Relaxed structures from a DFT study of CH2CH adsorbed on Ru(0001)

They can include metastable forms and reference structures, such as a clean host or a free molecule. Learned potentials proposed many of the starting structures, and made any amorphous part.

A slab (C2H3Ru64), relaxed in rev-vdW-DF2 with the first 32 atoms held:
69
Lattice="10.8425 0 0 -5.4212 9.3898 0 0 0 22.5" pbc="T T F"
Ru 0 1.565 6
Ru 2.711 1.565 6
Ru 5.421 1.565 6
Ru 8.132 1.565 6
Ru -1.355 3.912 6
Ru 1.355 3.912 6
Ru 4.066 3.912 6
Ru 6.777 3.912 6
Ru -2.711 6.26 6
Ru 0 6.26 6
Ru 2.711 6.26 6
Ru 5.421 6.26 6
Ru -4.066 8.607 6
Ru -1.355 8.607 6
Ru 1.355 8.607 6
Ru 4.066 8.607 6
Ru 1.355 0.783 8.138
Ru 4.066 0.783 8.138
Ru 6.777 0.783 8.138
Ru 9.487 0.783 8.138
Ru 0 3.13 8.138
Ru 2.711 3.13 8.138
Ru 5.421 3.13 8.138
Ru 8.132 3.13 8.138
Ru -1.355 5.477 8.138
Ru 1.355 5.477 8.138
Ru 4.066 5.477 8.138
Ru 6.777 5.477 8.138
Ru -2.711 7.825 8.138
Ru 0 7.825 8.138
Ru 2.711 7.825 8.138
Ru 5.421 7.825 8.138
Ru 4.074 8.616 10.235
Ru -0.002 1.559 10.267
Ru 2.724 1.563 10.27
Ru 5.42 1.563 10.271
Ru 8.145 1.562 10.263
Ru -1.349 3.906 10.268
Ru 1.362 3.91 10.273
Ru 4.074 3.907 10.269
Ru 6.786 3.908 10.274
Ru -2.705 6.253 10.266
Ru 0.007 6.256 10.267
Ru 2.714 6.258 10.276
Ru 5.429 6.256 10.265
Ru -4.064 8.599 10.28
Ru -1.345 8.6 10.277
Ru 1.357 8.602 10.275
Ru 1.398 0.8 12.322
Ru 4.066 0.772 12.331
Ru 6.746 0.804 12.324
Ru -0.005 3.111 12.334
Ru 2.713 3.135 12.332
Ru 5.43 3.136 12.33
Ru 8.142 3.115 12.339
Ru 4.068 5.429 12.326
Ru -1.352 5.474 12.332
Ru 1.358 5.471 12.331
Ru 6.784 5.465 12.33
Ru -2.687 7.822 12.33
Ru -0.002 7.822 12.334
Ru 9.486 0.841 12.417
Ru 2.689 7.8 12.364
Ru 5.456 7.801 12.386
C 4.083 8.706 13.777
H 3.074 8.18 14.147
C 5.195 8.247 14.546
H -4.894 8.961 14.888
H 5.081 7.363 15.184

A slab (C2H3Ru64), relaxed in rev-vdW-DF2 with the first 32 atoms held:
69
Lattice="10.8425 0 0 -5.4212 9.3898 0 0 0 22.5" pbc="T T F"
Ru 0 1.565 6
Ru 2.711 1.565 6
Ru 5.421 1.565 6
Ru 8.132 1.565 6
Ru -1.355 3.912 6
Ru 1.355 3.912 6
Ru 4.066 3.912 6
Ru 6.777 3.912 6
Ru -2.711 6.26 6
Ru 0 6.26 6
Ru 2.711 6.26 6
Ru 5.421 6.26 6
Ru -4.066 8.607 6
Ru -1.355 8.607 6
Ru 1.355 8.607 6
Ru 4.066 8.607 6
Ru 1.355 0.783 8.138
Ru 4.066 0.783 8.138
Ru 6.777 0.783 8.138
Ru 9.487 0.783 8.138
Ru 0 3.13 8.138
Ru 2.711 3.13 8.138
Ru 5.421 3.13 8.138
Ru 8.132 3.13 8.138
Ru -1.355 5.477 8.138
Ru 1.355 5.477 8.138
Ru 4.066 5.477 8.138
Ru 6.777 5.477 8.138
Ru -2.711 7.825 8.138
Ru 0 7.825 8.138
Ru 2.711 7.825 8.138
Ru 5.421 7.825 8.138
Ru 1.356 8.611 10.234
Ru 0.009 1.561 10.272
Ru 2.716 1.559 10.274
Ru 5.431 1.561 10.273
Ru 8.136 1.558 10.264
Ru -1.344 3.907 10.265
Ru 1.361 3.907 10.273
Ru 4.077 3.905 10.255
Ru 6.778 3.909 10.266
Ru -2.7 6.252 10.277
Ru 0.003 6.257 10.271
Ru 2.727 6.262 10.262
Ru 5.43 6.256 10.258
Ru -4.055 8.6 10.281
Ru -1.35 8.601 10.275
Ru 4.068 8.602 10.271
Ru 1.359 0.778 12.33
Ru 4.077 0.775 12.331
Ru 6.786 0.771 12.328
Ru 9.49 0.803 12.328
Ru -0.008 3.111 12.331
Ru 2.718 3.091 12.32
Ru 5.43 3.126 12.329
Ru 8.134 3.128 12.33
Ru -1.366 5.47 12.331
Ru 6.789 5.464 12.329
Ru -2.688 7.815 12.336
Ru -0.006 7.832 12.325
Ru 5.445 7.824 12.331
Ru 1.354 5.459 12.365
Ru 4.041 5.472 12.42
Ru 2.746 7.862 12.39
C 3.471 6.867 14.019
H 1.628 5.648 14.229
C 2.797 5.616 14.216
H 4.204 7.217 14.76
H 3.078 4.918 15.016

A slab (C2H3Ru64), relaxed in rev-vdW-DF2 with the first 32 atoms held:
69
Lattice="10.8425 0 0 -5.4212 9.3898 0 0 0 22.5" pbc="T T F"
Ru 0 1.565 6
Ru 2.711 1.565 6
Ru 5.421 1.565 6
Ru 8.132 1.565 6
Ru -1.355 3.912 6
Ru 1.355 3.912 6
Ru 4.066 3.912 6
Ru 6.777 3.912 6
Ru -2.711 6.26 6
Ru 0 6.26 6
Ru 2.711 6.26 6
Ru 5.421 6.26 6
Ru -4.066 8.607 6
Ru -1.355 8.607 6
Ru 1.355 8.607 6
Ru 4.066 8.607 6
Ru 1.355 0.783 8.138
Ru 4.066 0.783 8.138
Ru 6.777 0.783 8.138
Ru 9.487 0.783 8.138
Ru 0 3.13 8.138
Ru 2.711 3.13 8.138
Ru 5.421 3.13 8.138
Ru 8.132 3.13 8.138
Ru -1.355 5.477 8.138
Ru 1.355 5.477 8.138
Ru 4.066 5.477 8.138
Ru 6.777 5.477 8.138
Ru -2.711 7.825 8.138
Ru 0 7.825 8.138
Ru 2.711 7.825 8.138
Ru 5.421 7.825 8.138
Ru -1.339 8.613 10.233
Ru 0.006 1.556 10.269
Ru 2.717 1.553 10.273
Ru 5.424 1.564 10.273
Ru 8.142 1.567 10.277
Ru -1.352 3.909 10.269
Ru 1.358 3.906 10.266
Ru 4.073 3.911 10.27
Ru 6.777 3.897 10.274
Ru -2.694 6.261 10.264
Ru 0.001 6.261 10.271
Ru 2.723 6.257 10.269
Ru 5.421 6.251 10.258
Ru -4.056 8.597 10.271
Ru 1.362 8.598 10.276
Ru 4.06 8.605 10.259
Ru 1.37 0.821 12.332
Ru 4.059 0.769 12.327
Ru 6.779 0.78 12.332
Ru 9.473 0.79 12.327
Ru -0.001 3.123 12.331
Ru 2.708 3.133 12.331
Ru 5.41 3.109 12.332
Ru 8.133 3.122 12.33
Ru -1.316 5.461 12.332
Ru 1.358 5.475 12.329
Ru 4.029 5.45 12.333
Ru -0.015 7.819 12.329
Ru 2.696 7.823 12.331
Ru 6.786 5.459 12.356
Ru -2.722 7.795 12.403
Ru 5.405 7.837 12.392
C -3.98 7.127 13.862
H 6.852 6.001 14.201
C 5.902 7.879 14.59
H -4.716 8.91 14.878
H 5.178 7.369 15.234

A slab (C2H3Ru64), relaxed in rev-vdW-DF2 with the first 32 atoms held:
69
Lattice="10.8425 0 0 -5.4212 9.3898 0 0 0 22.5" pbc="T T F"
Ru 0 1.565 6
Ru 2.711 1.565 6
Ru 5.421 1.565 6
Ru 8.132 1.565 6
Ru -1.355 3.912 6
Ru 1.355 3.912 6
Ru 4.066 3.912 6
Ru 6.777 3.912 6
Ru -2.711 6.26 6
Ru 0 6.26 6
Ru 2.711 6.26 6
Ru 5.421 6.26 6
Ru -4.066 8.607 6
Ru -1.355 8.607 6
Ru 1.355 8.607 6
Ru 4.066 8.607 6
Ru 1.355 0.783 8.138
Ru 4.066 0.783 8.138
Ru 6.777 0.783 8.138
Ru 9.487 0.783 8.138
Ru 0 3.13 8.138
Ru 2.711 3.13 8.138
Ru 5.421 3.13 8.138
Ru 8.132 3.13 8.138
Ru -1.355 5.477 8.138
Ru 1.355 5.477 8.138
Ru 4.066 5.477 8.138
Ru 6.777 5.477 8.138
Ru -2.711 7.825 8.138
Ru 0 7.825 8.138
Ru 2.711 7.825 8.138
Ru 5.421 7.825 8.138
Ru 6.781 3.899 10.235
Ru -1.342 8.61 10.235
Ru 0.003 1.56 10.267
Ru 2.716 1.557 10.274
Ru 5.425 1.563 10.27
Ru 8.138 1.566 10.274
Ru -1.357 3.909 10.276
Ru 1.359 3.91 10.267
Ru 4.076 3.911 10.275
Ru -2.713 6.261 10.271
Ru 0.002 6.263 10.276
Ru 2.717 6.26 10.268
Ru 5.435 6.253 10.27
Ru -4.052 8.599 10.269
Ru 1.357 8.601 10.275
Ru 4.057 8.612 10.251
Ru 1.366 0.811 12.332
Ru 4.056 0.767 12.327
Ru 6.775 0.784 12.331
Ru 9.475 0.805 12.329
Ru 0.003 3.127 12.335
Ru 2.709 3.13 12.336
Ru 5.43 3.146 12.326
Ru 8.134 3.132 12.333
Ru -1.32 5.457 12.333
Ru 1.359 5.477 12.335
Ru 4.048 5.454 12.332
Ru -0.001 7.822 12.333
Ru 2.685 7.825 12.329
Ru 6.779 5.501 12.418
Ru -2.731 7.811 12.42
Ru 5.408 7.831 12.352
C -3.716 6.836 13.994
C 5.901 7.537 14.418
H -3.002 6.433 14.741
H 5.143 6.923 14.93
H -4.798 8.497 14.939
